Relaxed structures from a DFT study of the gas-phase reaction SiCl(CH3)3 + SiH3OSiOSiH3 → Si(CH3)3(SiCl(OSiH3)2); second reactant: a molecular model of a twofold Si, surface modeled: silica

They can include metastable forms and fragments. Learned potentials proposed many of the starting structures.

A free molecule (3 C, 1 Cl, 15 H, 2 O and 4 Si atoms, singlet), relaxed in ωB97X-D3(BJ):
25
pbc="F F F"
C -0.443 0.889 -2.589
H -0.832 1.85 -2.216
H -1.3 0.219 -2.758
H 0.042 1.074 -3.561
Si 0.764 0.135 -1.372
C 2.188 1.302 -1.028
H 2.878 0.873 -0.284
H 1.825 2.265 -0.638
H 2.76 1.501 -1.949
C 1.383 -1.522 -1.982
H 0.544 -2.217 -2.146
H 2.066 -1.982 -1.251
H 1.926 -1.413 -2.935
Si -0.397 -0.23 0.599
Cl -1.972 -1.548 0.242
O 0.526 -0.923 1.749
Si 0.231 -1.85 3.08
H 0.047 -3.267 2.681
H -0.987 -1.369 3.78
H 1.405 -1.733 3.978
O -1.082 1.131 1.182
Si -2.566 1.59 1.73
H -3.028 0.677 2.805
H -3.547 1.583 0.617
H -2.432 2.966 2.267
